Relaxed crystal structures

ThRh2B2 (Fddd), relaxed in r2SCAN:
{"group": "Fddd", "origin": 2, "cell": {"a": 6.103, "b": 9.339, "c": 10.398}, "sites": [["Th", "8a", 0.125, 0.125, 0.125], ["Rh", "16g", 0.125, 0.125, 0.4944], ["B", "16f", 0.125, 0.4434, 0.125]]}

ThNiRuB2 (C2/c), relaxed in r2SCAN:
{"group": "C2/c", "cell": {"a": 6.04, "b": 9.959, "c": 5.466, "beta": 122.05}, "sites": [["Th", "4e", 0, 0.8698, 0.25], ["Ru", "4e", 0, 0.5079, 0.25], ["Ni", "4e", 0, 0.2453, 0.25], ["B", "8f", 0.6943, 0.1236, 0.1061]]}

ThCoRuB2 (C2/c), relaxed in r2SCAN:
{"group": "C2/c", "cell": {"a": 5.941, "b": 10.29, "c": 5.632, "beta": 127.35}, "sites": [["Th", "4e", 0, 0.8663, 0.25], ["Ru", "4e", 0, 0.5061, 0.25], ["Co", "4e", 0, 0.2464, 0.25], ["B", "8f", 0.6734, 0.1336, 0.103]]}

YbThB4C4 (P4/m), relaxed in r2SCAN:
{"group": "P4/m", "cell": {"a": 5.36, "c": 3.748}, "sites": [["Th", "1a", 0, 0, 0], ["Yb", "1c", 0.5, 0.5, 0], ["B", "4k", 0.3653, 0.8608, 0.5], ["C", "4k", 0.161, 0.6626, 0.5]]}

ThNi2B2 (C2/c), no spin, relaxed in r2SCAN:
{"group": "C2/c", "cell": {"a": 8.589, "b": 5.469, "c": 7.099, "beta": 129.57}, "sites": [["Th", "4e", 0, 0.128, 0.75], ["Ni", "8f", 0.824, 0.3484, 0.195], ["B", "8f", 0.3943, -0.0712, 0.9724]]}

EuThB4C4 (P4/m), relaxed in r2SCAN:
{"group": "P4/m", "cell": {"a": 5.376, "c": 3.857}, "sites": [["Th", "1a", 0, 0, 0], ["Eu", "1c", 0.5, 0.5, 0], ["B", "4k", 0.3634, 0.8621, 0.5], ["C", "4k", 0.1593, 0.6636, 0.5]]}

SrThB4C4 (P4/m), no spin, relaxed in r2SCAN:
{"group": "P4/m", "cell": {"a": 5.387, "c": 3.918}, "sites": [["Th", "1a", 0, 0, 0], ["Sr", "1c", 0.5, 0.5, 0], ["B", "4k", 0.3619, 0.8629, 0.5], ["C", "4k", 0.158, 0.6644, 0.5]]}
